Relaxed surfaces of CsS22Sc20 (Pmm2)

Miller indices refer to the conventional cell with roughly a = 3.7 Å, b = 35.8 Å, c = 6.3 Å. A slab's termination, or an adsorbate's site, needn't be the most stable one. Unless it was free, the lattice is the bulk crystal's, which may come from another functional.

A (010) slab (2 Cs, 44 S and 40 Sc atoms), relaxed in r2SCAN+rVV10:
86
Lattice="7.2951 0 0 3.6248 6.3309 0 0 0 52.3677" pbc="T T F"
Cs 10.912 6.326 8.433
S 1.83 1.061 10.901
S 5.456 1.061 10.902
S 3.632 4.208 10.902
S 7.28 4.22 10.882
Sc 3.642 2.112 12.241
Sc 7.29 2.127 12.222
Sc 5.468 5.269 12.222
Sc 9.089 5.269 12.223
S 0.003 0.002 13.905
S 3.65 0.002 13.908
S 1.815 3.167 13.908
S 5.462 3.167 13.909
Sc 3.64 2.111 15.544
Sc 7.289 2.111 15.542
Sc 5.454 5.277 15.542
Sc 9.101 5.276 15.542
S 1.818 1.054 16.972
S 5.466 1.054 16.971
S 3.631 4.22 16.971
S 7.278 4.22 16.971
Sc 5.457 3.164 18.399
Sc 9.103 3.164 18.398
Sc 7.268 6.327 18.398
Sc 10.916 6.329 18.398
S 3.634 2.107 20.042
S 7.282 2.107 20.042
S 5.447 5.272 20.042
S 9.094 5.272 20.042
Sc 5.456 3.163 21.682
Sc 9.103 3.163 21.682
Sc 7.268 6.328 21.682
Sc 10.916 6.329 21.681
S 1.818 1.054 23.112
S 5.466 1.054 23.112
S 3.631 4.22 23.112
S 7.278 4.22 23.112
Sc 3.641 2.111 24.541
Sc 7.288 2.111 24.541
Sc 5.453 5.276 24.541
Sc 9.101 5.276 24.541
S 0.002 0.001 26.184
S 3.65 0.001 26.184
S 1.815 3.167 26.184
S 5.462 3.167 26.184
Sc 3.641 2.111 27.826
Sc 7.288 2.111 27.826
Sc 5.453 5.276 27.826
Sc 9.101 5.276 27.826
S 1.818 1.054 29.255
S 5.466 1.054 29.255
S 3.631 4.22 29.255
S 7.278 4.22 29.256
Sc 5.456 3.163 30.686
Sc 9.104 3.163 30.686
Sc 7.268 6.329 30.686
Sc 10.916 6.329 30.686
S 3.634 2.107 32.326
S 7.282 2.107 32.326
S 5.447 5.273 32.326
S 9.094 5.272 32.326
Sc 5.456 3.163 33.969
Sc 9.103 3.162 33.969
Sc 7.267 6.329 33.969
Sc 10.917 6.329 33.969
S 1.818 1.054 35.397
S 5.466 1.054 35.396
S 3.631 4.22 35.396
S 7.278 4.22 35.396
Sc 3.641 2.111 36.826
Sc 7.289 2.112 36.826
Sc 5.454 5.276 36.826
Sc 9.1 5.276 36.823
S 0.002 0.001 38.459
S 3.651 0.001 38.459
S 1.815 3.167 38.459
S 5.463 3.167 38.463
Sc 3.629 2.104 40.145
Sc 7.303 2.104 40.146
Sc 5.455 5.292 40.146
Sc 9.102 5.277 40.126
S 5.467 1.043 41.465
S 1.82 1.055 41.486
S 3.621 4.226 41.465
S 7.29 4.226 41.466
Cs 5.452 3.161 43.935

A (101) slab (4 Cs, 88 S and 80 Sc atoms), relaxed in r2SCAN+rVV10 with the first 86 atoms held:
172
Lattice="7.2951 0 0 0 35.9877 0 0 0 30.1025" pbc="T T F"
Cs 5.43 0 12.396
S 1.817 5.722 12.416
S 5.462 5.72 12.415
Sc 1.809 10.212 12.411
Sc 5.457 10.212 12.412
Sc 1.809 13.493 12.412
Sc 5.457 13.493 12.412
S 1.815 17.994 12.415
S 5.463 17.994 12.415
Sc 1.809 22.495 12.412
Sc 5.457 22.495 12.412
Sc 1.809 25.776 12.411
Sc 5.457 25.776 12.412
S 1.817 30.266 12.416
S 5.462 30.268 12.415
S 3.627 2.717 13.466
S 7.286 2.71 13.472
S 3.632 8.785 13.468
S 7.279 8.785 13.468
S 3.631 14.923 13.468
S 7.279 14.923 13.468
S 3.631 21.065 13.468
S 7.279 21.065 13.468
S 3.632 27.203 13.468
S 7.279 27.203 13.468
S 3.627 33.271 13.466
S 7.286 33.277 13.472
Sc 5.463 4.04 14.53
Sc 1.8 4.051 14.521
Sc 1.806 7.359 14.525
Sc 5.455 7.357 14.525
S 1.8 11.854 14.521
S 5.447 11.854 14.521
Sc 1.806 16.351 14.525
Sc 5.454 16.351 14.525
Sc 1.806 19.636 14.525
Sc 5.454 19.637 14.525
S 1.8 24.134 14.521
S 5.447 24.134 14.521
Sc 1.806 28.629 14.525
Sc 5.455 28.631 14.525
Sc 1.8 31.937 14.521
Sc 5.463 31.948 14.53
Cs 3.595 0 15.562
S 3.627 5.72 15.58
S 7.277 5.722 15.582
Sc 3.622 10.212 15.577
Sc 7.268 10.212 15.577
Sc 3.622 13.493 15.577
Sc 7.269 13.493 15.577
S 3.628 17.994 15.581
S 7.275 17.994 15.581
Sc 3.622 22.495 15.577
Sc 7.269 22.495 15.577
Sc 3.622 25.776 15.577
Sc 7.268 25.776 15.577
S 3.627 30.268 15.58
S 7.277 30.266 15.582
S 1.792 2.717 16.631
S 5.45 2.71 16.637
S 1.797 8.785 16.634
S 5.444 8.785 16.634
S 1.796 14.923 16.634
S 5.444 14.923 16.634
S 1.796 21.065 16.634
S 5.444 21.065 16.634
S 1.797 27.203 16.634
S 5.444 27.203 16.634
S 1.792 33.271 16.631
S 5.45 33.277 16.637
Sc 3.628 4.04 17.696
Sc 7.26 4.051 17.687
Sc 3.619 7.357 17.691
Sc 7.266 7.359 17.69
S 3.612 11.854 17.686
S 7.26 11.854 17.686
Sc 3.619 16.351 17.69
Sc 7.266 16.351 17.69
Sc 3.619 19.637 17.69
Sc 7.266 19.636 17.69
S 3.612 24.134 17.686
S 7.26 24.134 17.686
Sc 3.619 28.631 17.691
Sc 7.266 28.629 17.69
Sc 3.628 31.948 17.696
Sc 7.26 31.937 17.687
S 1.811 11.855 8.399
S 5.458 11.855 8.399
S 1.811 24.133 8.399
S 5.458 24.132 8.399
Cs 0.537 0 9.061
Sc 3.635 10.329 9.46
Sc 7.281 10.329 9.46
Sc 3.635 13.38 9.459
Sc 7.282 13.38 9.459
Sc 3.635 22.607 9.459
Sc 7.282 22.607 9.459
Sc 3.635 25.659 9.46
Sc 7.281 25.659 9.46
S 1.825 3.152 9.958
S 1.825 32.836 9.958
S 5.496 2.823 10.152
S 1.812 8.675 10.184
S 5.459 8.672 10.186
S 1.811 15.038 10.184
S 5.459 15.038 10.184
S 1.811 20.95 10.184
S 5.459 20.95 10.184
S 1.812 27.313 10.184
S 5.459 27.316 10.186
S 5.496 33.165 10.152
Sc 3.668 3.912 11.304
Sc 7.294 3.928 11.33
Sc 3.668 32.076 11.304
Sc 7.294 32.059 11.33
Sc 3.632 7.42 11.443
Sc 7.288 7.422 11.443
Sc 3.636 16.296 11.435
Sc 7.284 16.296 11.435
Sc 3.636 19.691 11.435
Sc 7.284 19.691 11.435
Sc 3.632 28.567 11.443
Sc 7.288 28.566 11.443
S 3.633 11.855 11.467
S 7.28 11.855 11.466
S 3.633 24.133 11.467
S 7.28 24.132 11.466
S 1.795 17.994 18.634
S 5.442 17.994 18.634
S 1.794 5.757 18.68
S 5.44 5.757 18.684
Sc 1.79 10.179 18.653
Sc 5.438 10.179 18.653
Sc 1.792 13.549 18.668
Sc 5.439 13.549 18.668
Sc 1.792 22.439 18.668
Sc 5.439 22.439 18.668
Sc 1.79 25.809 18.653
Sc 5.438 25.809 18.653
S 1.794 30.231 18.68
S 5.44 30.23 18.684
Cs 1.603 0 19.087
S 3.614 8.951 19.909
S 7.262 8.952 19.909
S 3.616 14.812 19.918
S 7.264 14.812 19.918
S 3.616 21.176 19.918
S 7.264 21.176 19.918
S 3.614 27.036 19.909
S 7.262 27.036 19.909
S 3.606 2.826 19.961
S 7.25 2.849 19.964
S 7.25 33.139 19.964
S 3.606 33.161 19.961
Sc 1.793 16.47 20.642
Sc 5.44 16.47 20.642
Sc 1.793 19.518 20.642
Sc 5.44 19.518 20.642
Sc 1.789 7.335 20.669
Sc 5.438 7.334 20.669
Sc 1.789 28.652 20.669
Sc 5.438 28.654 20.669
Sc 1.788 4.326 20.778
Sc 5.427 4.321 20.781
Sc 1.788 31.662 20.778
Sc 5.427 31.667 20.781
S 3.617 17.994 21.704
S 7.264 17.994 21.704
S 3.611 5.886 21.826
S 7.259 5.887 21.825
S 3.611 30.101 21.826
S 7.259 30.101 21.825

A (001) slab (2 Cs, 44 S and 40 Sc atoms), relaxed in r2SCAN+rVV10 with the first 43 atoms held:
86
Lattice="3.6589 0 0 0 35.9877 0 0 0 30.0457" pbc="T T F"
Sc 0 4.051 12.389
Sc 0 7.359 12.396
S 0 11.854 12.389
Sc 0 16.351 12.396
Sc 0 19.636 12.396
S 0 24.134 12.389
Sc 0 28.629 12.396
Sc 0 31.937 12.389
S 1.829 2.717 13.44
S 1.829 8.785 13.446
S 1.829 14.923 13.445
S 1.829 21.065 13.445
S 1.829 27.203 13.446
S 1.829 33.271 13.44
Cs 0 0 14.464
S 0 5.72 14.501
Sc 0 10.212 14.495
Sc 0 13.493 14.495
S 0 17.994 14.502
Sc 0 22.495 14.495
Sc 0 25.776 14.495
S 0 30.268 14.501
S 1.829 11.854 15.544
S 1.829 24.134 15.544
Sc 1.829 4.04 15.563
Sc 1.829 7.357 15.553
Sc 1.829 16.351 15.552
Sc 1.829 19.637 15.552
Sc 1.829 28.631 15.553
Sc 1.829 31.948 15.563
S 0 2.71 16.609
S 0 8.785 16.601
S 0 14.923 16.601
S 0 21.065 16.601
S 0 27.203 16.601
S 0 33.277 16.609
Sc 1.829 10.212 17.65
Sc 1.829 13.493 17.65
Sc 1.829 22.495 17.65
Sc 1.829 25.776 17.65
S 1.829 5.722 17.659
S 1.829 17.994 17.658
S 1.829 30.266 17.659
S 0 5.878 8.273
S 0 30.109 8.273
S 0 17.994 8.385
Sc 1.829 4.29 9.321
Sc 1.829 31.698 9.321
Sc 1.829 7.329 9.414
Sc 1.829 16.471 9.443
Sc 1.829 19.517 9.443
Sc 1.829 28.659 9.414
S 0 2.852 10.157
S 0 8.943 10.175
S 0 14.815 10.166
S 0 21.173 10.166
S 0 27.045 10.175
S 0 33.136 10.157
S 1.829 5.761 11.408
Sc 1.829 10.176 11.423
Sc 1.829 13.55 11.411
Sc 1.829 22.438 11.411
Sc 1.829 25.812 11.423
S 1.829 30.227 11.408
S 1.829 17.994 11.454
Sc 0 7.423 18.632
S 0 11.855 18.595
Sc 0 16.296 18.634
Sc 0 19.691 18.634
S 0 24.133 18.595
Sc 0 28.564 18.632
Sc 0 3.974 18.742
Sc 0 32.014 18.742
Cs 0 0 19.448
S 1.829 8.68 19.881
S 1.829 15.036 19.879
S 1.829 20.952 19.879
S 1.829 27.307 19.881
S 1.829 2.969 19.975
S 1.829 33.019 19.975
Sc 0 10.333 20.605
Sc 0 13.38 20.604
Sc 0 22.608 20.604
Sc 0 25.655 20.605
S 1.829 11.858 21.661
S 1.829 24.129 21.661

A (111) slab (4 Cs, 88 S and 80 Sc atoms), relaxed in r2SCAN+rVV10 with the first 96 atoms held:
172
Lattice="7.2951 0 0 1.8352 36.1266 0 0 0 31.663" pbc="T T F"
S 1.822 24.133 12.419
S 5.47 24.134 12.419
Sc 3.644 13.441 12.539
Sc 7.292 13.441 12.539
S 5.462 2.614 12.645
S 1.826 2.607 12.651
Sc 1.83 28.613 12.818
Sc 5.476 28.611 12.817
S 3.65 17.924 12.937
S 7.298 17.924 12.937
Sc 1.838 31.917 13.113
Sc 5.47 31.907 13.103
S 1.819 8.659 13.179
S 5.467 8.659 13.179
Sc 3.644 22.409 13.328
Sc 7.292 22.409 13.328
Sc 3.644 25.677 13.615
Sc 7.292 25.677 13.616
S 1.819 14.773 13.717
S 5.466 14.773 13.717
Sc 7.298 3.839 13.821
Sc 3.635 3.851 13.813
S 3.652 30.149 14.013
S 7.297 30.152 14.012
Sc 3.641 7.146 14.106
Sc 7.29 7.144 14.107
S 1.819 20.891 14.255
S 5.466 20.891 14.255
S 3.635 11.624 14.497
S 7.282 11.624 14.497
Cs 7.265 35.851 14.495
S 1.819 27.006 14.793
S 5.467 27.005 14.793
Sc 3.641 16.103 14.894
Sc 7.289 16.103 14.894
S 1.817 5.422 15.016
S 5.462 5.42 15.015
Sc 3.641 19.376 15.182
Sc 7.289 19.376 15.182
S 1.826 33.057 15.329
S 5.462 33.051 15.322
Sc 1.809 9.896 15.405
Sc 5.457 9.895 15.405
S 3.635 23.856 15.573
S 7.282 23.856 15.573
Sc 1.809 13.164 15.692
Sc 5.457 13.164 15.692
S 3.627 2.337 15.798
S 7.286 2.33 15.804
Sc 3.641 28.334 15.97
Sc 7.29 28.336 15.971
S 1.815 17.647 16.09
S 5.463 17.647 16.09
S 3.632 8.382 16.333
S 7.279 8.382 16.332
Sc 3.635 31.629 16.257
Sc 7.298 31.64 16.266
Sc 1.809 22.131 16.481
Sc 5.457 22.131 16.481
Sc 1.809 25.399 16.768
Sc 5.457 25.399 16.769
S 3.631 14.496 16.87
S 7.279 14.496 16.87
Sc 1.8 3.573 16.966
Sc 5.463 3.561 16.974
S 1.817 29.872 17.167
S 5.462 29.874 17.165
Sc 1.806 6.868 17.26
Sc 5.455 6.866 17.26
S 3.631 20.614 17.408
S 7.279 20.614 17.408
S 1.8 11.346 17.65
S 5.447 11.347 17.65
Cs 5.43 35.573 17.648
S 3.632 26.728 17.946
S 7.279 26.728 17.946
Sc 1.806 15.826 18.047
Sc 5.454 15.826 18.048
S 3.627 5.143 18.168
S 7.277 5.145 18.169
Sc 1.806 19.099 18.335
Sc 5.454 19.099 18.336
S 3.627 32.773 18.475
S 7.286 32.779 18.482
Sc 3.622 9.618 18.558
Sc 7.268 9.618 18.558
S 1.8 23.579 18.726
S 5.447 23.579 18.726
Sc 3.622 12.886 18.846
Sc 7.269 12.886 18.845
S 1.792 2.06 18.951
S 5.45 2.052 18.957
Sc 1.806 28.056 19.123
Sc 5.455 28.058 19.124
S 3.628 17.37 19.244
S 7.275 17.37 19.244
S 3.644 12.172 8.401
S 7.292 12.172 8.401
S 3.645 3.692 9.091
S 7.303 3.037 9.331
Sc 1.818 10.553 9.313
Sc 5.469 10.553 9.313
S 3.648 24.398 9.414
S 7.296 24.398 9.414
Sc 1.822 13.59 9.595
Sc 5.468 13.59 9.595
S 3.643 8.849 9.88
S 7.291 8.84 9.881
Sc 1.824 22.776 10.33
Sc 5.471 22.776 10.33
S 3.646 15.178 10.459
S 7.293 15.178 10.459
Sc 1.809 3.985 10.587
Sc 5.491 3.975 10.572
Sc 1.825 25.842 10.598
Sc 5.473 25.842 10.598
Cs 2.197 35.83 10.703
Sc 1.834 7.498 11.03
Sc 5.452 7.497 11.03
S 3.648 21.068 10.959
S 7.295 21.069 10.959
S 1.819 11.883 11.457
S 5.467 11.884 11.457
S 3.65 27.416 11.501
S 7.299 27.417 11.5
S 7.29 5.709 11.747
S 3.65 32.718 11.736
S 3.644 5.742 11.845
Sc 1.823 16.321 11.814
Sc 5.471 16.321 11.814
S 7.311 33.096 12.035
Sc 1.824 19.706 12.104
Sc 5.472 19.705 12.104
Sc 3.642 10.134 12.241
Sc 7.29 10.133 12.24
Sc 1.81 31.33 19.44
Sc 5.455 31.384 19.462
S 1.801 8.211 19.648
S 5.447 8.211 19.648
Sc 3.627 21.801 19.56
Sc 7.273 21.802 19.561
Sc 3.629 25.161 19.836
Sc 7.272 25.161 19.837
Sc 3.621 3.472 20.02
Sc 7.272 3.499 20.02
Cs 1.812 35.318 20.114
S 1.8 14.094 20.161
S 5.448 14.094 20.161
Sc 3.625 6.499 20.269
Sc 7.272 6.503 20.27
S 3.635 29.571 20.255
S 7.276 29.572 20.255
S 1.803 20.433 20.704
S 5.45 20.433 20.704
Sc 3.625 15.668 21.068
Sc 7.273 15.668 21.068
S 1.803 4.898 21.24
S 5.445 4.896 21.238
S 1.804 26.279 21.193
S 5.452 26.28 21.196
Sc 3.626 18.728 21.333
Sc 7.274 18.728 21.333
S 1.807 32.37 21.799
S 5.454 32.392 21.794
Sc 3.629 27.827 22.095
Sc 7.276 27.828 22.094
S 1.802 17.107 22.257
S 5.45 17.106 22.257
Sc 3.639 30.822 22.472
Sc 7.269 30.823 22.472
S 1.805 29.171 23.37
S 5.453 29.167 23.376

A (121) slab (4 Cs, 88 S and 80 Sc atoms), relaxed in r2SCAN+rVV10 with the first 113 atoms held:
172
Lattice="7.2951 0 0 -3.6248 36.5403 0 0 0 33.085" pbc="T T F"
Sc 1.832 13.837 12.632
Sc 5.479 13.838 12.632
Sc 0.016 20.071 12.66
Sc 3.664 20.071 12.66
S 0.007 9.018 12.857
S 3.654 9.018 12.857
S -1.806 27.705 12.93
S 1.842 27.705 12.93
Sc 1.838 4.16 13.08
Sc 5.47 4.173 13.074
Cs 7.265 0.003 13.396
S -1.809 18.27 13.415
S 1.838 18.27 13.415
S 0.01 24.501 13.435
S 3.658 24.5 13.435
Sc 1.83 7.428 13.65
Sc 5.476 7.43 13.65
S 0.006 15.063 13.92
S 3.654 15.063 13.92
S -1.799 33.688 13.986
S 1.837 33.682 13.979
Sc -1.816 22.703 14.191
Sc 1.832 22.704 14.192
Sc 0.016 28.927 14.218
Sc 3.665 28.929 14.219
S 0.002 5.633 14.406
S 3.652 5.635 14.408
S 1.822 11.858 14.425
S 5.47 11.858 14.425
Sc -1.816 25.935 14.76
Sc 1.832 25.935 14.76
Sc 0.01 32.185 14.787
Sc 3.673 32.195 14.798
S 1.826 2.486 14.926
S 5.462 2.494 14.92
S 0.006 21.112 14.984
S 3.654 21.112 14.984
Sc -0.003 10.058 15.181
Sc 3.644 10.058 15.181
Sc 1.829 16.286 15.208
Sc 5.476 16.287 15.208
S -1.808 30.356 15.542
S 1.837 30.358 15.541
Sc -0.003 13.289 15.749
Sc 3.644 13.289 15.749
Sc -1.819 19.522 15.777
Sc 1.829 19.522 15.777
S 1.819 8.469 15.974
S 5.467 8.47 15.975
S 0.007 27.157 16.048
S 3.654 27.157 16.048
Sc 0.003 3.612 16.198
Sc 3.635 3.625 16.191
S 0.003 17.721 16.533
S 3.65 17.721 16.533
Cs 1.805 35.995 16.514
S -1.825 23.952 16.553
S 1.822 23.952 16.553
Sc -0.005 6.88 16.768
Sc 3.641 6.882 16.768
S 1.819 14.515 17.038
S 5.466 14.515 17.038
S 0.002 33.134 17.096
S 3.661 33.139 17.104
Sc -0.003 22.155 17.309
Sc 3.644 22.155 17.309
Sc -1.819 28.379 17.335
Sc 1.83 28.38 17.336
S 1.817 5.087 17.525
S 5.462 5.084 17.523
S -0.013 11.31 17.543
S 3.635 11.309 17.543
Sc -0.003 25.386 17.878
Sc 3.644 25.386 17.877
Sc -1.825 31.637 17.905
Sc 1.838 31.647 17.916
S -0.01 1.937 18.043
S 3.627 1.945 18.038
S -1.829 20.563 18.102
S 1.819 20.563 18.102
Sc 1.809 9.51 18.298
Sc 5.457 9.509 18.299
Sc -0.006 15.738 18.326
Sc 3.641 15.738 18.326
S 0.002 29.81 18.659
S 3.652 29.807 18.66
Sc 1.809 12.741 18.867
Sc 5.457 12.74 18.867
Sc -0.006 18.974 18.895
Sc 3.641 18.974 18.895
S -0.016 7.921 19.092
S 3.632 7.921 19.092
S -1.828 26.608 19.165
S 1.819 26.609 19.165
Sc 1.8 3.076 19.309
Sc 5.463 3.063 19.316
Cs -0.03 35.446 19.632
S 1.815 17.173 19.65
S 5.463 17.173 19.65
S -0.013 23.403 19.67
S 3.635 23.404 19.67
Sc 1.806 6.333 19.885
Sc 5.455 6.331 19.885
S -0.016 13.966 20.155
S 3.631 13.966 20.155
S -1.833 32.585 20.214
S 1.826 32.591 20.222
Sc -1.838 21.607 20.427
Sc 1.809 21.607 20.426
Sc -0.005 27.832 20.454
Sc 3.641 27.83 20.453
S -0.018 4.538 20.643
S 3.627 4.536 20.641
S 1.832 12.935 8.391
S 5.479 12.935 8.39
S 1.855 4.063 8.456
S 5.455 4.063 8.454
Cs 3.652 1.218 8.738
Sc 0.007 11.245 9.166
Sc 3.655 11.245 9.164
S 1.831 9.494 9.579
S 5.478 9.494 9.58
Sc 0.009 14.24 9.708
Sc 3.656 14.24 9.708
Sc 0.007 4.601 9.888
Sc 3.655 4.738 9.924
S -1.809 25.017 10.443
S 1.839 25.017 10.443
Sc 0.007 8.059 10.614
Sc 3.654 8.061 10.613
S 1.833 15.744 10.708
S 5.481 15.744 10.708
S 1.817 6.228 11.247
S 5.489 6.229 11.246
Sc 0.014 23.322 11.232
Sc 3.662 23.322 11.232
S 0.007 12.382 11.418
S 3.654 12.381 11.417
S -1.809 21.568 11.7
S 1.838 21.568 11.701
S 0.005 3.028 11.779
S 3.655 3.049 11.752
Sc 0.016 26.331 11.77
Sc 3.664 26.331 11.77
Sc 1.828 10.572 12.049
Sc 5.479 10.572 12.049
Sc 0.01 16.773 12.153
Sc 3.658 16.773 12.153
Sc -1.833 24.884 20.922
Sc 1.815 24.884 20.922
Sc -0.005 31.141 21.076
Sc 3.646 31.149 21.085
Sc 1.809 15.343 21.319
Sc 5.457 15.343 21.319
S -0.013 20.104 21.384
S 3.634 20.104 21.383
S -1.829 29.247 21.715
S 1.82 29.248 21.715
Sc 1.811 18.351 21.854
Sc 5.459 18.351 21.854
S -0.008 25.888 22.364
S 3.64 25.888 22.364
S -0.013 16.655 22.643
S 3.634 16.656 22.643
Sc -1.831 27.345 23.396
Sc 1.817 27.345 23.396
S -0.005 31.894 23.486
S 3.643 31.893 23.494
Sc -1.83 30.306 24.04
Sc 1.819 30.307 24.04
S -0.006 28.567 24.785
S 3.641 28.565 24.786

A (001) slab (2 Cs, 44 S and 40 Sc atoms), relaxed in r2SCAN+rVV10 with the first 43 atoms held:
86
Lattice="3.6589 0 0 0 35.9877 0 0 0 30.0448" pbc="T T F"
Sc 1.829 4.04 12.406
Sc 1.829 7.357 12.397
S 1.829 11.854 12.388
Sc 1.829 16.351 12.396
Sc 1.829 19.637 12.396
S 1.829 24.134 12.388
Sc 1.829 28.631 12.397
Sc 1.829 31.948 12.406
S 0 8.785 13.445
S 0 14.923 13.445
S 0 21.065 13.445
S 0 27.203 13.445
S 0 2.71 13.452
S 0 33.277 13.452
S 1.829 5.722 14.503
Sc 1.829 10.212 14.493
Sc 1.829 13.493 14.494
S 1.829 17.994 14.501
Sc 1.829 22.495 14.494
Sc 1.829 25.776 14.493
S 1.829 30.266 14.503
Sc 0 4.051 15.544
S 0 11.854 15.544
S 0 24.134 15.544
Sc 0 31.937 15.544
Sc 0 7.359 15.551
Sc 0 16.351 15.551
Sc 0 19.636 15.551
Sc 0 28.629 15.551
S 1.829 2.717 16.595
S 1.829 8.785 16.601
S 1.829 14.923 16.6
S 1.829 21.065 16.6
S 1.829 27.203 16.601
S 1.829 33.271 16.595
Cs 0 0 17.619
Sc 0 13.493 17.65
Sc 0 22.495 17.65
S 0 5.72 17.656
Sc 0 10.212 17.65
S 0 17.994 17.657
Sc 0 25.776 17.65
S 0 30.268 17.656
S 1.829 5.837 8.282
S 1.829 30.15 8.282
S 1.829 17.994 8.384
Sc 0 4.297 9.328
Sc 0 31.691 9.328
Sc 0 7.302 9.42
Sc 0 16.471 9.444
Sc 0 19.517 9.444
Sc 0 28.686 9.42
S 1.829 2.768 10.134
S 1.829 33.219 10.134
S 1.829 8.933 10.169
S 1.829 14.814 10.165
S 1.829 21.173 10.165
S 1.829 27.055 10.169
Cs 0 0 11.304
S 0 5.74 11.412
Sc 0 10.171 11.421
Sc 0 13.549 11.41
Sc 0 22.439 11.41
Sc 0 25.816 11.421
S 0 30.247 11.412
S 0 17.994 11.453
Sc 1.829 7.427 18.621
S 1.829 11.855 18.594
Sc 1.829 16.294 18.634
Sc 1.829 19.693 18.634
S 1.829 24.132 18.594
Sc 1.829 28.561 18.621
Sc 1.829 3.908 18.76
Sc 1.829 32.079 18.76
S 0 2.937 19.936
S 0 8.677 19.875
S 0 15.035 19.879
S 0 20.953 19.879
S 0 27.31 19.875
S 0 33.051 19.936
Sc 1.829 10.328 20.603
Sc 1.829 13.379 20.604
Sc 1.829 22.608 20.604
Sc 1.829 25.66 20.603
S 0 11.856 21.656
S 0 24.132 21.656

A (012) slab (4 Cs, 88 S and 80 Sc atoms), relaxed in r2SCAN+rVV10 with the first 96 atoms held:
172
Lattice="3.6589 0 0 0 72.2515 0 0 0 31.6019" pbc="T T F"
S 1.829 18.201 12.406
S 0 54.327 12.407
Sc 0 28.887 12.523
Sc 1.829 65.015 12.524
S 0 2.884 12.697
S 1.829 39.015 12.683
Sc 1.829 13.716 12.792
Sc 0 49.842 12.792
S 0 24.409 12.908
S 1.829 60.534 12.909
Sc 1.829 10.448 13.078
Sc 0 46.574 13.08
S 1.829 33.602 13.158
S 0 69.736 13.17
Sc 0 19.929 13.309
Sc 1.829 56.055 13.309
S 1.829 5.976 13.48
S 0 42.099 13.478
Sc 0 16.656 13.596
Sc 1.829 52.782 13.596
S 1.829 27.558 13.694
S 0 63.684 13.693
Cs 0 36.398 13.94
S 0 12.175 13.981
S 1.829 48.302 13.981
S 1.829 21.443 14.229
S 0 57.569 14.229
Sc 0 7.698 14.381
Sc 1.829 43.822 14.382
S 0 30.704 14.477
S 1.829 66.827 14.48
Sc 0 4.403 14.663
Sc 1.829 40.519 14.682
S 1.829 15.325 14.766
S 0 51.451 14.766
Sc 0 26.228 14.864
Sc 1.829 62.354 14.862
Sc 0 22.96 15.15
Sc 1.829 59.086 15.149
S 1.829 9.211 15.302
S 0 45.337 15.302
Sc 1.829 32.47 15.388
Sc 0 68.583 15.371
S 1.829 54.602 15.55
S 0 18.477 15.55
Sc 1.829 29.165 15.668
Sc 0 65.288 15.667
S 1.829 3.165 15.827
S 0 39.286 15.84
Sc 0 13.992 15.936
Sc 1.829 50.118 15.936
S 1.829 24.684 16.052
S 0 60.81 16.052
Sc 0 10.724 16.223
Sc 1.829 46.85 16.222
S 0 33.886 16.314
S 1.829 70.004 16.302
Sc 1.829 20.205 16.452
Sc 0 56.33 16.452
S 0 6.249 16.621
S 1.829 42.378 16.624
Sc 1.829 16.932 16.739
Sc 0 53.058 16.739
S 0 27.834 16.837
S 1.829 63.959 16.837
Cs 0 0.548 17.084
S 1.829 12.451 17.125
S 0 48.577 17.125
S 0 21.719 17.373
S 1.829 57.845 17.373
Sc 1.829 7.972 17.526
Sc 0 44.1 17.525
S 1.829 30.977 17.623
S 0 67.105 17.621
Sc 1.829 4.669 17.826
Sc 0 40.804 17.807
S 0 15.601 17.909
S 1.829 51.727 17.909
Sc 1.829 26.504 18.006
Sc 0 62.63 18.007
Sc 1.829 23.235 18.293
Sc 0 59.361 18.293
S 0 9.486 18.445
S 1.829 45.612 18.446
Sc 0 32.733 18.515
Sc 1.829 68.871 18.531
S 1.829 18.752 18.693
S 0 54.878 18.694
Sc 0 29.438 18.81
Sc 1.829 65.566 18.811
S 0 3.436 18.984
S 1.829 39.567 18.97
Sc 1.829 14.268 19.079
Sc 0 50.393 19.08
S 0 24.96 19.196
S 1.829 61.085 19.196
S 0 29.994 8.278
S 1.829 66.197 8.298
Sc 1.829 31.663 9.17
Sc 0 67.814 9.209
S 0 17.938 9.393
S 1.829 54.064 9.393
Sc 1.829 28.655 9.551
Sc 0 64.829 9.554
S 0 33.194 9.856
S 1.829 69.445 9.856
Sc 1.829 19.557 10.314
Sc 0 55.683 10.314
S 0 5.719 10.406
S 1.829 41.853 10.417
S 1.829 63.259 10.44
S 0 27.114 10.451
Sc 1.829 16.501 10.579
Sc 0 52.627 10.578
S 0 21.261 10.939
S 1.829 57.387 10.939
Cs 0 72.107 10.996
Sc 1.829 7.327 11.375
S 1.829 30.403 11.392
Sc 0 43.454 11.375
S 0 66.552 11.402
S 0 14.926 11.481
S 1.829 51.053 11.482
Sc 1.829 4.309 11.642
Sc 0 40.426 11.618
Sc 1.829 25.993 11.801
Sc 0 62.125 11.797
S 0 9.037 11.992
S 1.829 45.163 11.994
Sc 1.829 22.631 12.077
Sc 0 58.758 12.077
Sc 0 32.212 12.181
Sc 1.829 68.318 12.223
Sc 1.829 10.961 19.379
Sc 0 47.086 19.382
Sc 0 20.533 19.523
Sc 1.829 56.66 19.523
S 0 69.93 19.649
S 1.829 33.8 19.733
S 1.829 6.571 19.799
Sc 0 17.147 19.813
Sc 1.829 53.273 19.813
S 0 42.658 19.862
S 1.829 28.239 20.124
S 0 64.367 20.12
S 0 12.71 20.16
Cs 0 36.794 20.218
S 1.829 48.836 20.16
Sc 0 8.318 20.593
Sc 1.829 44.447 20.594
S 1.829 21.898 20.662
S 0 58.024 20.662
Sc 0 26.664 21.023
Sc 1.829 40.894 21.043
Sc 1.829 62.795 21.022
Sc 0 4.816 21.079
S 1.829 16 21.162
S 0 52.126 21.162
Sc 0 23.604 21.288
Sc 1.829 59.73 21.289
S 1.829 9.674 21.733
S 0 45.794 21.743
Sc 0 14.414 22.025
Sc 1.829 50.54 22.024
S 1.829 25.223 22.203
S 0 61.349 22.199
Sc 0 11.377 22.306
S 0 39.95 22.262
Sc 1.829 47.505 22.303
S 1.829 4.524 22.552
S 1.829 12.996 23.213
S 0 49.121 23.214
